Relaxed point defects in Sr2SeBr2 (P-3m1)

Each is one defect in a periodic cell, named by the atoms that it adds and removes. Nearby atoms may have rearranged, and its site needn't be the most stable one. Unless it was free, the lattice is the bulk crystal's, which may come from another functional.

As in place of one Sr atom (AsBr20Se10Sr19, charge +3), loosely relaxed in r2SCAN+rVV10:
50
Lattice="11.2319 -3.8909 0 6.7392 3.8909 -9.6295 4.4928 7.7817 9.6295" pbc="T T T"
Sr 8.997 2.65 -7.795
Sr 13.514 2.556 -7.807
Br 16.124 1.544 -6.533
Br 8.55 5.415 -6.542
Br 11.236 1.378 -6.233
Br 11.221 -1.25 -3.435
Br 8.919 2.634 -3.352
Br 13.61 2.57 -3.36
Br 4.428 2.807 -3.42
Br 11.202 6.247 -3.441
Br 18.074 2.635 -3.325
Br 15.755 6.446 -3.346
Sr 2.26 1.296 -1.981
Sr 11.252 1.376 -1.954
Sr 11.2 8.832 -1.97
Sr 6.587 1.419 -1.893
Sr 15.876 1.424 -1.784
Sr 13.507 5.16 -1.763
Sr 8.98 5.165 -1.685
Sr 17.974 5.195 -1.723
Se 4.498 0.036 -0.015
Se 13.437 7.822 0.022
Se 17.985 7.803 0.017
Se 11.232 -3.522 0.063
Se 9.3 -0.167 0.067
Se 13.173 -0.183 0.103
Se 6.706 3.842 0.086
Se 11.246 3.855 0.07
Se 15.702 3.863 0.113
Se 9.022 7.813 0.063
As 11.226 -1.301 1.219
Sr 4.472 2.52 1.923
Sr 9.031 2.576 1.925
Sr 6.745 6.473 1.937
Sr 11.229 6.515 1.899
Sr 15.705 6.505 1.902
Sr 20.2 6.544 1.874
Sr 13.423 2.579 1.956
Br 11.221 0.817 3.126
Br 6.765 1.23 3.376
Br 4.458 5.127 3.412
Br 17.99 5.221 3.426
Br 11.235 9.162 3.383
Br 9.007 5.16 3.452
Br 13.449 5.18 3.455
Br 13.474 2.511 6.247
Br 6.671 6.433 6.28
Br 11.184 6.591 6.278
Sr 13.429 5.167 7.631
Sr 8.98 5.172 7.822

As in place of one Sr atom (AsBr20Se10Sr19, charge -1), loosely relaxed in r2SCAN+rVV10:
50
Lattice="11.2319 -3.8909 0 6.7392 3.8909 -9.6295 4.4928 7.7817 9.6295" pbc="T T T"
Sr 8.993 2.665 -7.8
Sr 13.569 2.544 -7.663
Br 8.713 5.425 -6.758
Br 11.161 1.277 -6.267
Br 15.245 1.019 -5.704
Br 18.228 2.708 -3.446
Br 11.275 6.498 -3.405
Br 11.313 -1.263 -3.278
Br 4.42 2.303 -3.283
Br 13.211 2.717 -3.281
Br 15.782 6.552 -3.344
Br 9.142 2.486 -3.217
Sr 15.774 1.325 -2.322
Sr 6.741 1.283 -1.779
Sr 9.082 5.158 -1.777
Sr 18.017 5.22 -1.754
Sr 11.229 9.079 -1.845
Sr 13.507 5.237 -1.748
Sr 11.35 1.145 -1.413
Sr 2.164 1.472 -1.379
Se 14.004 0.302 -0.171
Se 6.849 3.874 -0.078
Se 15.779 3.947 -0.083
Se 8.891 -0.167 -0.03
Se 9.05 7.831 0.008
Se 13.455 7.849 0.018
Se 18.003 7.827 0.008
Se 22.265 7.764 -0.041
Se 4.575 -0.01 0.11
Se 11.291 3.953 0.081
As 10.828 -1.535 1.042
Sr 6.761 6.479 1.637
Sr 9.046 2.598 1.797
Sr 13.587 2.575 1.786
Sr 4.554 2.679 1.766
Sr 11.239 6.528 1.835
Sr 15.756 6.496 1.756
Sr 20.199 6.615 1.937
Br 11.274 0.944 2.874
Br 17.938 5.106 3.312
Br 8.946 5.205 3.347
Br 6.797 1.347 3.377
Br 4.637 5.249 3.406
Br 13.521 5.214 3.374
Br 11.256 9.139 3.4
Br 13.464 2.542 6.153
Br 11.17 6.498 6.205
Br 6.738 6.687 6.45
Sr 13.431 5.162 7.661
Sr 8.974 5.264 7.904

As in place of one Sr atom (AsBr20Se10Sr19, charge -3), relaxed in r2SCAN+rVV10:
50
Lattice="11.2319 -3.8909 0 6.7392 3.8909 -9.6295 4.4928 7.7817 9.6295" pbc="T T T"
Sr 8.903 2.582 -7.696
Sr 13.457 2.64 -7.608
Br 11.168 1.115 -6.263
Br 15.564 1.139 -5.97
Br 9.297 4.823 -5.841
Br 18.247 2.847 -3.55
Br 4.366 2.226 -3.396
Br 13.174 2.707 -3.437
Br 11.323 6.577 -3.315
Br 11.229 -1.368 -3.24
Br 9.041 2.287 -3.211
Br 15.607 6.629 -3.238
Sr 15.817 1.31 -2.745
Sr 9.037 5.081 -1.974
Sr 17.993 5.319 -1.833
Sr 6.651 1.216 -1.701
Sr 13.45 5.169 -1.723
Sr 11.234 9.096 -1.707
Sr 11.274 1.098 -1.448
Sr 2.12 1.387 -1.377
Se 14.235 0.43 -0.465
Se 6.772 3.907 -0.244
Se 15.755 3.946 -0.195
Se 8.961 7.734 -0.055
Se 11.194 3.884 -0.019
Se 8.711 0.03 0.12
Se 13.437 7.744 0.084
Se 17.967 7.786 0.146
Se 4.434 -0.029 0.177
Se 11.147 11.416 0.159
As 12.447 -0.563 0.874
Sr 6.612 6.395 1.484
Sr 8.91 2.598 1.736
Sr 15.693 6.366 1.737
Sr 13.316 2.349 1.786
Sr 11.16 6.391 1.779
Sr 4.148 2.617 1.856
Sr 20.192 6.408 1.918
Br 17.872 4.985 3.29
Br 13.457 5.095 3.288
Br 8.784 5.259 3.287
Br 6.624 1.48 3.359
Br 4.507 5.252 3.36
Br 11.193 8.901 3.458
Br 11.043 1.909 3.663
Br 13.573 2.772 6.387
Br 11.275 6.325 6.407
Br 6.758 6.595 6.459
Sr 8.957 5.245 8.033
Sr 13.568 5.243 8.211

As in place of one Sr atom (AsBr20Se10Sr19, charge -2, atomic moments summing to 0.5 μB), relaxed in r2SCAN+rVV10:
50
Lattice="11.2319 -3.8909 0 6.7392 3.8909 -9.6295 4.4928 7.7817 9.6295" pbc="T T T"
Sr 9.061 2.631 -7.738
Sr 13.721 2.551 -7.749
Br 8.988 5.247 -6.392
Br 11.311 1.254 -6.305
Br 15.318 1.074 -5.674
Br 18.138 2.674 -3.424
Br 11.289 6.431 -3.418
Br 11.29 -1.298 -3.319
Br 4.349 2.348 -3.28
Br 9.095 2.508 -3.3
Br 13.232 2.695 -3.27
Br 15.733 6.567 -3.332
Sr 15.73 1.31 -2.168
Sr 11.274 9.013 -1.894
Sr 6.69 1.327 -1.809
Sr 9.043 5.153 -1.815
Sr 18.019 5.224 -1.815
Sr 13.504 5.217 -1.738
Sr 11.279 1.159 -1.503
Sr 2.13 1.399 -1.414
Se 13.828 0.217 -0.105
Se 6.779 3.927 -0.087
Se 15.77 3.919 -0.093
Se 9.038 7.807 -0.056
Se 8.808 0.178 -0.031
Se 11.262 3.946 0.041
Se 13.496 7.803 0.008
Se 17.98 7.797 -0.03
Se 11.295 11.345 -0.042
Se 4.564 -0.008 0.085
As 10.45 -1.798 0.73
Sr 6.766 6.514 1.625
Sr 15.776 6.48 1.73
Sr 4.505 2.643 1.783
Sr 9.026 2.649 1.827
Sr 13.515 2.556 1.796
Sr 11.233 6.544 1.774
Sr 20.289 6.753 1.866
Br 18.023 5.17 3.249
Br 11.244 1.357 3.286
Br 13.515 5.232 3.32
Br 8.949 5.285 3.342
Br 6.777 1.331 3.362
Br 4.621 5.26 3.371
Br 11.233 9.108 3.395
Br 13.524 2.624 6.224
Br 11.245 6.478 6.264
Br 6.779 6.641 6.365
Sr 13.492 5.187 7.832
Sr 8.988 5.272 7.905

As in place of one Sr atom (AsBr20Se10Sr19, atomic moments summing to 0.6 μB), loosely relaxed in r2SCAN+rVV10:
50
Lattice="11.2319 -3.8909 0 6.7392 3.8909 -9.6295 4.4928 7.7817 9.6295" pbc="T T T"
Sr 8.99 2.682 -7.78
Sr 13.502 2.541 -7.703
Br 8.743 5.384 -6.546
Br 11.168 1.269 -6.25
Br 15.579 1.201 -6.072
Br 4.544 2.5 -3.366
Br 13.44 2.681 -3.379
Br 18.129 2.665 -3.391
Br 11.249 6.485 -3.383
Br 15.761 6.524 -3.362
Br 11.254 -1.292 -3.323
Br 9.04 2.548 -3.294
Sr 15.812 1.341 -1.992
Sr 6.742 1.306 -1.755
Sr 9.028 5.182 -1.765
Sr 13.503 5.218 -1.773
Sr 17.986 5.203 -1.769
Sr 11.222 9.048 -1.813
Sr 11.338 1.287 -1.725
Sr 2.283 1.391 -1.698
Se 13.708 0.131 -0.143
Se 11.131 -3.704 0.05
Se 6.8 3.873 -0.018
Se 11.26 3.904 0.021
Se 15.748 3.901 -0.041
Se 9.021 7.829 0.018
Se 13.455 7.842 0.012
Se 17.978 7.804 0.008
Se 9.093 -0.169 0.056
Se 4.539 0.002 0.05
As 11.033 -1.404 1.21
Sr 6.749 6.481 1.727
Sr 13.505 2.539 1.776
Sr 4.474 2.646 1.778
Sr 9.057 2.584 1.848
Sr 11.24 6.502 1.803
Sr 15.713 6.476 1.769
Sr 20.169 6.533 1.899
Br 11.259 0.993 3.09
Br 6.741 1.334 3.335
Br 17.916 5.142 3.359
Br 4.553 5.222 3.376
Br 8.974 5.206 3.361
Br 13.478 5.164 3.353
Br 11.247 9.103 3.353
Br 13.487 2.56 6.227
Br 11.198 6.53 6.259
Br 6.718 6.567 6.364
Sr 13.423 5.162 7.734
Sr 8.977 5.221 7.88

As in place of one Sr atom (AsBr20Se10Sr19, charge +2, atomic moments summing to 0.6 μB), loosely relaxed in r2SCAN+rVV10:
50
Lattice="11.2319 -3.8909 0 6.7392 3.8909 -9.6295 4.4928 7.7817 9.6295" pbc="T T T"
Sr 9.001 2.649 -7.816
Sr 13.513 2.553 -7.82
Br 16.08 1.522 -6.514
Br 8.596 5.387 -6.517
Br 11.233 1.364 -6.242
Br 11.221 -1.253 -3.416
Br 4.446 2.785 -3.405
Br 11.209 6.277 -3.412
Br 8.921 2.639 -3.346
Br 13.605 2.574 -3.35
Br 18.062 2.623 -3.311
Br 15.751 6.442 -3.335
Sr 2.267 1.291 -1.957
Sr 6.606 1.409 -1.859
Sr 11.247 1.382 -1.929
Sr 11.205 8.852 -1.918
Sr 15.863 1.409 -1.759
Sr 8.98 5.172 -1.664
Sr 13.502 5.161 -1.729
Sr 17.97 5.186 -1.703
Se 11.225 -3.54 0.047
Se 4.499 0.03 -0.02
Se 13.443 7.82 0.018
Se 17.989 7.804 0.01
Se 9.277 -0.158 0.056
Se 13.19 -0.167 0.082
Se 6.709 3.845 0.082
Se 11.24 3.851 0.058
Se 15.703 3.86 0.104
Se 9.015 7.82 0.059
As 11.229 -1.3 1.221
Sr 4.468 2.522 1.894
Sr 9.037 2.576 1.901
Sr 13.42 2.585 1.923
Sr 6.746 6.481 1.901
Sr 11.232 6.513 1.852
Sr 15.706 6.507 1.855
Sr 20.2 6.546 1.85
Br 11.223 0.865 3.151
Br 6.761 1.236 3.365
Br 4.46 5.134 3.392
Br 9.009 5.167 3.428
Br 13.453 5.189 3.433
Br 17.982 5.225 3.409
Br 11.237 9.152 3.362
Br 13.478 2.511 6.262
Br 6.675 6.429 6.282
Br 11.18 6.585 6.283
Sr 13.421 5.165 7.658
Sr 8.974 5.168 7.85

As in place of one Sr atom (AsBr38Se19Sr37, charge +1), relaxed in r2SCAN+rVV10:
95
Lattice="2.2464 -11.6726 -9.6295 -8.9856 -7.7817 9.6295 -15.7247 3.8909 0" pbc="T T T"
Sr -6.718 -9.093 -7.856
Sr 0.002 -12.893 -7.804
Sr -2.18 -9.125 -7.788
Sr -11.216 -9.007 -7.794
Br 0.286 -10.217 -6.456
Br -11.521 -6.318 -6.459
Br -4.468 -10.391 -6.27
Br -13.473 -10.326 -6.285
Br -8.978 -10.342 -6.263
Br -6.753 -6.518 -6.255
Br -9.035 -12.952 -3.354
Br -17.92 -12.904 -3.351
Br -13.483 -12.942 -3.354
Br -11.241 -9.065 -3.354
Br -2.211 -9.098 -3.359
Br -15.694 -9.049 -3.363
Br -9.018 -5.223 -3.384
Br -4.476 -5.198 -3.355
Br 0.032 -5.213 -3.383
Br -11.272 -1.312 -3.375
Br -4.416 -12.969 -3.344
Br -6.728 -9.103 -3.336
Br -13.493 -5.189 -3.31
Sr -6.73 -14.214 -1.897
Sr -15.708 -14.26 -1.755
Sr -11.273 -14.227 -1.783
Sr -8.991 -10.354 -1.76
Sr -4.469 -10.366 -1.764
Sr -17.893 -10.33 -1.775
Sr -11.246 -6.482 -1.762
Sr -6.744 -6.487 -1.797
Sr -2.229 -6.494 -1.785
Sr 0.009 -2.662 -1.8
Sr -13.476 -2.608 -1.75
Sr -9 -2.612 -1.817
Sr -4.492 -2.604 -1.783
Sr -13.468 -10.362 -1.749
Sr -15.715 -6.479 -1.737
Se -6.728 -19.163 0.019
Se -8.737 -15.698 0.024
Se -13.423 -15.569 0.023
Se -17.983 -15.549 -0.012
Se -20.452 -11.811 0.035
Se -15.752 -11.681 0.04
Se -11.207 -11.708 0.035
Se -6.732 -11.694 -0.003
Se -17.991 -7.816 0.047
Se -13.477 -7.797 0.039
Se -8.986 -7.77 0.02
Se -4.477 -7.768 0.004
Se -15.731 -3.879 0.031
Se -11.222 -3.882 0.021
Se -6.745 -3.894 -0.007
Se -2.218 -3.845 0.01
Se -8.986 -0.003 -0.017
Se -4.46 0.022 -0.026
Se -13.492 0.052 0.022
As -6.724 -16.862 1.242
Sr -13.47 -12.984 1.836
Sr -8.913 -12.998 1.842
Sr -15.724 -9.086 1.846
Sr -11.218 -9.086 1.818
Sr -6.73 -9.06 1.774
Sr -17.972 -5.178 1.821
Sr -13.475 -5.181 1.81
Sr -8.981 -5.174 1.817
Sr -4.481 -5.164 1.787
Sr -15.723 -1.276 1.818
Sr -11.229 -1.278 1.794
Sr -6.737 -1.297 1.754
Sr -18.017 -13.019 1.851
Sr -20.281 -9.1 1.858
Br -22.462 -10.705 3.179
Br -4.484 -2.553 3.349
Br -11.19 -14.291 3.355
Br -18.004 -10.405 3.362
Br -13.461 -10.388 3.391
Br -8.947 -10.389 3.362
Br -20.239 -6.484 3.375
Br -15.719 -6.475 3.385
Br -11.231 -6.487 3.387
Br -6.711 -6.476 3.375
Br -17.976 -2.571 3.376
Br -13.467 -2.577 3.363
Br -8.972 -2.557 3.375
Br -8.971 -5.169 6.216
Br -15.719 -9.083 6.266
Br -11.194 -9.123 6.265
Br -22.494 -5.218 6.267
Br -17.977 -5.165 6.281
Br -13.498 -5.123 6.261
Sr -11.252 -6.492 7.713
Sr -22.417 -2.598 7.72
Sr -20.219 -6.495 7.839
Sr -15.725 -6.485 7.835

As in place of one Sr atom (AsBr20Se10Sr19, charge +2, atomic moments summing to 0.6 μB), loosely relaxed in HSE06:
50
Lattice="11.2319 -3.8909 0 6.7392 3.8909 -9.6295 4.4928 7.7817 9.6295" pbc="T T T"
Sr 13.513 2.549 -7.819
Sr 9.006 2.646 -7.819
Br 16.094 1.528 -6.548
Br 8.584 5.39 -6.548
Br 11.235 1.356 -6.255
Br 11.223 -1.26 -3.393
Br 4.437 2.789 -3.389
Br 11.216 6.269 -3.399
Br 8.913 2.631 -3.323
Br 13.608 2.571 -3.325
Br 18.068 2.623 -3.3
Br 15.749 6.45 -3.317
Sr 2.281 1.284 -1.961
Sr 6.586 1.422 -1.863
Sr 11.245 1.393 -1.936
Sr 11.206 8.825 -1.922
Sr 15.88 1.417 -1.755
Sr 8.981 5.176 -1.657
Sr 13.506 5.165 -1.72
Sr 17.965 5.181 -1.697
Se 4.501 0.032 -0.017
Se 13.443 7.826 0.014
Se 17.992 7.808 0.011
Se 11.224 -3.485 0.056
Se 9.323 -0.187 0.068
Se 13.152 -0.188 0.084
Se 6.71 3.836 0.087
Se 11.24 3.846 0.055
Se 15.697 3.856 0.106
Se 9.016 7.827 0.06
As 11.234 -1.296 1.227
Sr 11.235 6.515 1.842
Sr 15.699 6.504 1.839
Sr 4.468 2.517 1.894
Sr 9.042 2.578 1.902
Sr 13.416 2.591 1.921
Sr 6.743 6.485 1.89
Sr 20.195 6.544 1.852
Br 11.224 0.852 3.123
Br 6.761 1.234 3.349
Br 11.241 9.157 3.344
Br 4.458 5.134 3.37
Br 9.009 5.172 3.41
Br 13.454 5.194 3.425
Br 17.971 5.231 3.399
Br 13.489 2.51 6.287
Br 6.668 6.427 6.305
Br 11.18 6.593 6.305
Sr 13.41 5.159 7.653
Sr 8.972 5.168 7.857

As in place of one Sr atom (AsBr20Se10Sr19, charge +1), relaxed in HSE06:
50
Lattice="11.2319 -3.8909 0 6.7392 3.8909 -9.6295 4.4928 7.7817 9.6295" pbc="T T T"
Sr 13.556 2.536 -7.813
Sr 9.025 2.665 -7.806
Br 8.772 5.304 -6.453
Br 15.946 1.425 -6.441
Br 11.256 1.326 -6.271
Br 11.248 -1.287 -3.399
Br 4.5 2.705 -3.37
Br 11.231 6.372 -3.364
Br 8.953 2.625 -3.341
Br 13.586 2.563 -3.328
Br 18.026 2.592 -3.29
Br 15.752 6.456 -3.326
Sr 2.294 1.282 -1.907
Sr 11.248 1.344 -1.899
Sr 15.829 1.35 -1.753
Sr 6.683 1.365 -1.813
Sr 11.229 8.937 -1.848
Sr 8.991 5.179 -1.7
Sr 13.504 5.166 -1.744
Sr 17.974 5.17 -1.73
Se 11.248 -3.539 0.035
Se 9.291 -0.172 0.038
Se 4.535 0.01 -0.019
Se 11.246 3.858 0.019
Se 9.016 7.818 0.039
Se 13.469 7.819 0.009
Se 17.993 7.785 -0.003
Se 13.194 -0.181 0.055
Se 6.733 3.837 0.061
Se 15.705 3.85 0.067
As 11.253 -1.307 1.219
Sr 6.754 6.473 1.843
Sr 11.245 6.5 1.805
Sr 15.717 6.488 1.812
Sr 20.221 6.563 1.846
Sr 4.464 2.517 1.871
Sr 9.061 2.545 1.877
Sr 13.411 2.559 1.886
Br 11.237 1.026 3.214
Br 6.758 1.239 3.343
Br 4.482 5.149 3.34
Br 11.255 9.122 3.32
Br 9.017 5.167 3.37
Br 13.465 5.181 3.381
Br 17.986 5.207 3.363
Br 13.498 2.526 6.288
Br 6.709 6.434 6.294
Br 11.213 6.559 6.293
Sr 13.452 5.165 7.712
Sr 8.997 5.17 7.862

As in place of one Sr atom (AsBr20Se10Sr19, atomic moments summing to 0.6 μB), loosely relaxed in HSE06:
50
Lattice="11.2319 -3.8909 0 6.7392 3.8909 -9.6295 4.4928 7.7817 9.6295" pbc="T T T"
Sr 8.994 2.682 -7.786
Sr 13.495 2.537 -7.709
Br 8.755 5.373 -6.568
Br 11.167 1.27 -6.257
Br 15.572 1.201 -6.087
Br 4.553 2.513 -3.371
Br 13.457 2.681 -3.383
Br 18.122 2.66 -3.371
Br 11.252 6.487 -3.368
Br 11.251 -1.294 -3.31
Br 9.037 2.539 -3.272
Br 15.756 6.528 -3.342
Sr 15.807 1.338 -1.971
Sr 9.031 5.179 -1.762
Sr 13.5 5.216 -1.768
Sr 17.985 5.205 -1.765
Sr 11.222 9.045 -1.81
Sr 6.738 1.305 -1.75
Sr 11.35 1.291 -1.729
Sr 2.292 1.4 -1.702
Se 13.7 0.126 -0.136
Se 6.805 3.87 -0.019
Se 11.259 3.902 0.027
Se 15.748 3.905 -0.039
Se 9.022 7.829 0.016
Se 13.455 7.844 0.009
Se 17.98 7.805 0.006
Se 11.121 -3.679 0.052
Se 9.111 -0.192 0.06
Se 4.537 0.004 0.05
As 11.027 -1.41 1.214
Sr 6.747 6.477 1.727
Sr 13.507 2.534 1.772
Sr 4.473 2.648 1.772
Sr 9.054 2.586 1.846
Sr 11.242 6.504 1.801
Sr 15.713 6.479 1.766
Sr 20.163 6.532 1.896
Br 11.254 1.006 3.065
Br 6.739 1.329 3.318
Br 17.913 5.144 3.349
Br 13.479 5.161 3.338
Br 11.246 9.11 3.34
Br 4.549 5.219 3.369
Br 8.981 5.205 3.351
Br 13.493 2.558 6.241
Br 11.196 6.533 6.267
Br 6.715 6.569 6.382
Sr 13.416 5.158 7.726
Sr 8.979 5.224 7.887

As in place of one Sr atom (AsBr20Se10Sr19, charge -1), loosely relaxed in HSE06:
50
Lattice="11.2319 -3.8909 0 6.7392 3.8909 -9.6295 4.4928 7.7817 9.6295" pbc="T T T"
Sr 8.994 2.661 -7.803
Sr 13.569 2.533 -7.666
Br 8.736 5.413 -6.775
Br 11.162 1.273 -6.279
Br 15.246 1.018 -5.703
Br 18.216 2.698 -3.414
Br 11.277 6.499 -3.385
Br 11.302 -1.268 -3.271
Br 4.426 2.325 -3.286
Br 13.231 2.708 -3.289
Br 15.774 6.556 -3.319
Br 9.141 2.479 -3.187
Sr 15.77 1.325 -2.297
Sr 6.739 1.279 -1.769
Sr 9.083 5.155 -1.768
Sr 11.228 9.082 -1.835
Sr 13.504 5.229 -1.743
Sr 18.014 5.22 -1.749
Sr 11.365 1.137 -1.421
Sr 2.163 1.488 -1.383
Se 14.001 0.302 -0.167
Se 6.852 3.869 -0.082
Se 15.776 3.949 -0.086
Se 8.913 -0.182 -0.021
Se 9.049 7.832 0.008
Se 13.454 7.846 0.011
Se 18.005 7.826 0.002
Se 22.26 7.786 -0.034
Se 4.569 -0.005 0.117
Se 11.288 3.945 0.087
As 10.857 -1.522 1.026
Sr 6.755 6.473 1.629
Sr 15.755 6.495 1.745
Sr 9.037 2.599 1.796
Sr 13.591 2.569 1.775
Sr 4.553 2.687 1.756
Sr 11.239 6.53 1.826
Sr 20.188 6.616 1.934
Br 11.271 0.97 2.85
Br 17.932 5.105 3.293
Br 8.952 5.207 3.328
Br 13.519 5.206 3.346
Br 6.785 1.343 3.355
Br 4.629 5.246 3.393
Br 11.25 9.141 3.383
Br 13.467 2.545 6.172
Br 11.169 6.499 6.216
Br 6.736 6.689 6.479
Sr 13.426 5.162 7.661
Sr 8.976 5.27 7.915

As in place of one Sr atom (AsBr20Se10Sr19, charge -2, atomic moments summing to 0.5 μB), relaxed in HSE06:
50
Lattice="11.2319 -3.8909 0 6.7392 3.8909 -9.6295 4.4928 7.7817 9.6295" pbc="T T T"
Sr 9.063 2.63 -7.734
Sr 13.717 2.551 -7.747
Br 8.986 5.256 -6.42
Br 11.313 1.248 -6.311
Br 15.32 1.073 -5.687
Br 18.129 2.669 -3.407
Br 11.292 6.429 -3.41
Br 11.286 -1.296 -3.333
Br 4.351 2.374 -3.291
Br 9.093 2.508 -3.279
Br 13.253 2.684 -3.281
Br 15.731 6.566 -3.317
Sr 15.731 1.312 -2.143
Sr 11.273 9.018 -1.889
Sr 6.688 1.324 -1.805
Sr 9.044 5.153 -1.808
Sr 18.021 5.227 -1.809
Sr 13.503 5.21 -1.735
Sr 11.289 1.151 -1.508
Sr 2.126 1.412 -1.422
Se 13.834 0.222 -0.099
Se 6.78 3.925 -0.092
Se 15.77 3.922 -0.095
Se 9.039 7.807 -0.054
Se 8.817 0.172 -0.021
Se 11.259 3.943 0.05
Se 13.496 7.801 0.007
Se 17.986 7.799 -0.026
Se 11.297 11.355 -0.027
Se 4.559 -0.004 0.093
As 10.437 -1.81 0.753
Sr 6.762 6.509 1.62
Sr 15.778 6.477 1.726
Sr 4.509 2.648 1.779
Sr 13.521 2.558 1.794
Sr 9.017 2.65 1.826
Sr 11.233 6.545 1.772
Sr 20.284 6.746 1.865
Br 18.022 5.167 3.237
Br 11.244 1.355 3.253
Br 13.514 5.229 3.304
Br 8.952 5.285 3.33
Br 6.771 1.333 3.358
Br 4.617 5.258 3.364
Br 11.23 9.108 3.386
Br 13.521 2.617 6.225
Br 11.241 6.48 6.265
Br 6.781 6.639 6.378
Sr 13.492 5.189 7.83
Sr 8.991 5.276 7.911

As in place of one Sr atom (AsBr20Se10Sr19, charge -3), relaxed in HSE06:
50
Lattice="11.2319 -3.8909 0 6.7392 3.8909 -9.6295 4.4928 7.7817 9.6295" pbc="T T T"
Sr 8.897 2.59 -7.693
Sr 13.464 2.636 -7.611
Br 11.173 1.121 -6.276
Br 15.574 1.146 -5.976
Br 9.313 4.83 -5.838
Br 18.239 2.832 -3.531
Br 4.372 2.249 -3.403
Br 13.2 2.694 -3.436
Br 11.318 6.565 -3.304
Br 11.223 -1.367 -3.223
Br 9.037 2.3 -3.2
Br 15.621 6.62 -3.222
Sr 15.819 1.307 -2.72
Sr 9.035 5.08 -1.961
Sr 17.993 5.311 -1.816
Sr 6.647 1.221 -1.694
Sr 13.455 5.165 -1.72
Sr 11.229 9.097 -1.7
Sr 11.275 1.094 -1.442
Sr 2.12 1.395 -1.374
Se 14.24 0.427 -0.457
Se 6.768 3.91 -0.249
Se 15.752 3.94 -0.194
Se 8.96 7.736 -0.053
Se 11.195 3.885 -0.024
Se 8.712 0.032 0.121
Se 13.434 7.744 0.083
Se 17.964 7.785 0.145
Se 4.432 -0.029 0.182
Se 11.149 11.421 0.159
As 12.456 -0.562 0.875
Sr 6.614 6.394 1.474
Sr 8.908 2.598 1.727
Sr 15.691 6.367 1.731
Sr 13.314 2.348 1.775
Sr 11.158 6.394 1.769
Sr 4.149 2.614 1.85
Sr 20.188 6.417 1.909
Br 6.621 1.474 3.341
Br 17.877 4.987 3.27
Br 13.452 5.089 3.259
Br 4.502 5.247 3.332
Br 8.786 5.259 3.261
Br 11.179 8.907 3.443
Br 11.045 1.904 3.642
Br 13.557 2.766 6.401
Br 11.268 6.329 6.436
Br 6.754 6.595 6.483
Sr 8.951 5.243 8.042
Sr 13.567 5.243 8.218

As in place of one Sr atom (AsBr20Se10Sr19, charge +3), relaxed in HSE06:
50
Lattice="11.2319 -3.8909 0 6.7392 3.8909 -9.6295 4.4928 7.7817 9.6295" pbc="T T T"
Sr 13.488 2.544 -7.825
Sr 9.014 2.61 -7.824
Br 16.208 1.583 -6.599
Br 8.478 5.447 -6.601
Br 11.238 1.36 -6.241
Br 11.215 -1.253 -3.376
Br 4.368 2.866 -3.414
Br 11.202 6.163 -3.441
Br 8.897 2.634 -3.313
Br 13.634 2.556 -3.323
Br 18.146 2.662 -3.309
Br 15.766 6.439 -3.314
Sr 2.269 1.279 -1.986
Sr 11.249 1.412 -1.963
Sr 11.197 8.734 -1.999
Sr 6.509 1.472 -1.921
Sr 15.955 1.481 -1.791
Sr 13.517 5.151 -1.721
Sr 17.978 5.2 -1.674
Sr 8.991 5.158 -1.623
Se 4.492 0.046 -0.01
Se 13.433 7.821 0.004
Se 18.001 7.816 0.026
Se 11.223 -3.428 0.115
Se 9.384 -0.218 0.122
Se 13.093 -0.226 0.147
Se 6.7 3.834 0.087
Se 11.248 3.834 0.075
Se 15.701 3.855 0.114
Se 9.022 7.825 0.058
As 11.231 -1.297 1.229
Sr 15.691 6.503 1.848
Sr 4.508 2.511 1.916
Sr 9.032 2.612 1.914
Sr 13.436 2.625 1.939
Sr 6.739 6.485 1.909
Sr 11.233 6.532 1.85
Sr 20.175 6.506 1.857
Br 11.225 0.729 3.066
Br 6.791 1.212 3.351
Br 4.446 5.121 3.375
Br 9.013 5.184 3.42
Br 13.442 5.208 3.44
Br 17.959 5.229 3.409
Br 11.238 9.181 3.351
Br 13.489 2.497 6.28
Br 6.647 6.421 6.324
Br 11.179 6.618 6.332
Sr 13.399 5.146 7.622
Sr 8.97 5.165 7.857
